Relaxed structures: Ni2AuSn2Sb2

Films of Ni2AuSn2Sb2 with (10-11) faces were cut to different thicknesses. Each has the bulk's composition, and bare surfaces. Indices refer to the conventional cell of the ordered crystal (R-3m). The in-plane lattice was held at the bulk's, and all atoms relaxed.

Ni2AuSn2Sb2 (R-3m), relaxed in PBEsol (VASP):
{"group": "R-3m", "cell": {"a": 4.28, "c": 26.312}, "sites": [["Au", "3a", 0, 0, 0], ["Ni", "6c", 0, 0, 0.1018], ["Sb", "6c", 0, 0, 0.2031], ["Sn", "6c", 0, 0, 0.3861]]}

The (10-11) surface of Ni2AuSn2Sb2 (R-3m), 3.7 Å film, relaxed in r2SCAN (VASP):
7
Lattice="4.3035 0 0 -2.1518 8.9237 0 0 0 15.835" pbc="T T F"
Sb 0 3.315 6.884
Sn 2.152 6.876 7.109
Ni 0 5.644 7.767
Au 0 8.403 7.918
Ni 2.152 2.237 8.068
Sn 0 1.006 8.726
Sb 2.152 4.567 8.951

The (10-11) surface of Ni2AuSn2Sb2 (R-3m), 3.7 Å film, relaxed in PBEsol (VASP):
7
Lattice="4.2797 0 0 -2.1398 8.8571 0 0 0 15.835" pbc="T T F"
Sb 0 3.313 6.883
Sn 2.14 6.83 7.127
Ni 0 5.614 7.801
Au 0 8.34 7.918
Ni 2.14 2.209 8.034
Sn 0 0.993 8.708
Sb 2.14 4.51 8.952

The (10-11) surface of Ni2AuSn2Sb2 (R-3m), 7.3 Å film, relaxed in r2SCAN (VASP):
14
Lattice="4.3035 0 0 -2.1518 8.9237 0 0 0 19.5056" pbc="T T F"
Sn 2.152 7.193 6.767
Sb 0 3.266 6.975
Ni 0 5.808 7.848
Au 0 8.401 8.125
Ni 2.152 2.301 8.334
Sb 2.152 4.787 8.613
Sn 0 0.958 9.046
Sn 0 6.402 10.459
Sb 2.152 2.574 10.892
Ni 2.152 5.06 11.172
Au 2.152 7.883 11.38
Ni 0 1.553 11.657
Sb 0 4.094 12.531
Sn 2.152 0.167 12.738

The (10-11) surface of Ni2AuSn2Sb2 (R-3m), 7.3 Å film, relaxed in PBEsol (VASP):
14
Lattice="4.2797 0 0 -2.1398 8.8571 0 0 0 19.5056" pbc="T T F"
Sn 2.14 7.138 6.776
Sb 0 3.213 7.01
Ni 0 5.753 7.812
Au 0 8.335 8.13
Ni 2.14 2.252 8.337
Sb 2.14 4.739 8.62
Sn 0 0.911 9.101
Sn 0 6.395 10.405
Sb 2.14 2.567 10.886
Ni 2.14 5.053 11.168
Au 2.14 7.827 11.376
Ni 0 1.553 11.694
Sb 0 4.093 12.495
Sn 2.14 0.167 12.729

The (10-11) surface of Ni2AuSn2Sb2 (R-3m), 11.0 Å film, relaxed in r2SCAN (VASP):
21
Lattice="4.3035 0 0 -2.1518 8.9237 0 0 0 23.1761" pbc="T T F"
Sn 2.152 7.137 6.683
Sb 0 3.229 7.06
Ni 0 5.806 7.752
Au 0 8.478 7.982
Ni 2.152 2.327 8.346
Sb 2.152 4.835 8.68
Sn 0 0.888 9.139
Sn 0 6.709 10.246
Sb 2.152 2.56 10.887
Ni 2.152 5.208 11.249
Au 2.152 7.882 11.588
Ni 0 1.632 11.927
Sb 0 4.279 12.289
Sn 2.152 0.131 12.93
Sn 2.152 5.951 14.037
Sb 0 2.004 14.497
Ni 0 4.513 14.83
Au 0 7.285 15.194
Ni 2.152 1.033 15.424
Sb 2.152 3.611 16.117
Sn 2.152 8.626 16.493

The (10-11) surface of Ni2AuSn2Sb2 (R-3m), 11.0 Å film, relaxed in PBEsol (VASP):
21
Lattice="4.2797 0 0 -2.1398 8.8571 0 0 0 23.1761" pbc="T T F"
Sn 2.14 7.056 6.717
Sb 0 3.169 7.102
Ni 0 5.741 7.751
Au 0 8.404 7.975
Ni 2.14 2.259 8.359
Sb 2.14 4.767 8.707
Sn 0 0.822 9.185
Sn 0 6.669 10.232
Sb 2.14 2.531 10.891
Ni 2.14 5.169 11.252
Au 2.14 7.823 11.588
Ni 0 1.619 11.925
Sb 0 4.257 12.285
Sn 2.14 0.12 12.944
Sn 2.14 5.967 13.991
Sb 0 2.022 14.469
Ni 0 4.53 14.817
Au 0 7.242 15.201
Ni 2.14 1.048 15.425
Sb 2.14 3.619 16.074
Sn 2.14 8.589 16.459
